Relaxed crystal structures

Cs2YbF4 (I4/mmm), relaxed in r2SCAN:
{"group": "I4/mmm", "cell": {"a": 4.563, "c": 14.984}, "sites": [["Cs", "4e", 0, 0, 0.35], ["Yb", "2a", 0, 0, 0], ["F", "4c", 0, 0.5, 0], ["F", "4e", 0, 0, 0.1519]]}
